Relaxed structures: Ag2SiSe3

In Ag2SiSe3, every Ag atom was replaced by Na or Cu. Each began in the structure of Ag2SiSe3, and the atoms and the lattice relaxed within its symmetry.

Na2SiSe3 (P21/c), relaxed in PBEsol (VASP):
{"group": "P2_1/c", "cell": {"a": 6.13, "b": 7.865, "c": 13.988, "beta": 114.15}, "sites": [["Na", "4e", 0.1266, 0.0598, 0.2136], ["Na", "4e", 0.3021, 0.0697, 0.5996], ["Se", "4e", 0.1889, 0.6442, 0.9083], ["Se", "4e", 0.2344, 0.1064, 0.9776], ["Se", "4e", 0.4313, 0.7345, 0.6913], ["Si", "4e", 0.399, 0.6646, 0.5316]]}

Na2SiSe3 (P21/c), relaxed in r2SCAN (VASP):
{"group": "P2_1/c", "cell": {"a": 6.323, "b": 7.814, "c": 14.093, "beta": 115.65}, "sites": [["Na", "4e", 0.1327, 0.0487, 0.2136], ["Na", "4e", 0.2939, 0.0698, 0.5998], ["Se", "4e", 0.1816, 0.6456, 0.907], ["Se", "4e", 0.2453, 0.1102, 0.9774], ["Se", "4e", 0.4395, 0.7343, 0.6902], ["Si", "4e", 0.3983, 0.6651, 0.5304]]}

Cu2SiSe3 (P21/c), relaxed in r2SCAN (VASP):
{"group": "P2_1/c", "cell": {"a": 6.437, "b": 6.484, "c": 13.525, "beta": 118.13}, "sites": [["Cu", "4e", 0.0044, 0.1568, 0.6605], ["Cu", "4e", 0.2597, 0.0152, 0.2533], ["Se", "4e", 0.0311, 0.2192, 0.3391], ["Se", "4e", 0.3117, 0.6967, 0.507], ["Se", "4e", 0.3826, 0.2058, 0.663], ["Si", "4e", 0.3364, 0.1613, 0.0005]]}

Na2SiSe3 (P21/c), held on the lattice of Ag2SiSe3, relaxed in HSE06 (VASP):
{"group": "P2_1/c", "cell": {"a": 6.944, "b": 7.001, "c": 13.942, "beta": 118.16}, "sites": [["Na", "4e", 0.0537, 0.5765, 0.8989], ["Na", "4e", 0.2948, 0.053, 0.2235], ["Se", "4e", 0.0508, 0.2203, 0.8139], ["Se", "4e", 0.345, 0.6423, 0.5386], ["Se", "4e", 0.3538, 0.1344, 0.6005], ["Si", "4e", 0.3341, 0.1622, 0.9736]]}

Na2SiSe3 (P21/c), held on the lattice of Ag2SiSe3, relaxed in PBEsol (VASP):
{"group": "P2_1/c", "cell": {"a": 6.721, "b": 6.868, "c": 13.655, "beta": 117.61}, "sites": [["Na", "4e", 0.0634, 0.5833, 0.8992], ["Na", "4e", 0.301, 0.0827, 0.2271], ["Se", "4e", 0.0274, 0.2159, 0.8144], ["Se", "4e", 0.3456, 0.6404, 0.5484], ["Se", "4e", 0.3619, 0.1176, 0.6009], ["Si", "4e", 0.3316, 0.1642, 0.9735]]}

Na2SiSe3 (P21/c), held on the lattice of Ag2SiSe3, relaxed in r2SCAN (VASP):
{"group": "P2_1/c", "cell": {"a": 6.859, "b": 6.965, "c": 13.837, "beta": 117.81}, "sites": [["Na", "4e", 0.0563, 0.5787, 0.8991], ["Na", "4e", 0.2926, 0.055, 0.2215], ["Se", "4e", 0.0484, 0.2227, 0.8129], ["Se", "4e", 0.3402, 0.6403, 0.5396], ["Se", "4e", 0.3571, 0.1293, 0.6014], ["Si", "4e", 0.3342, 0.1652, 0.9733]]}
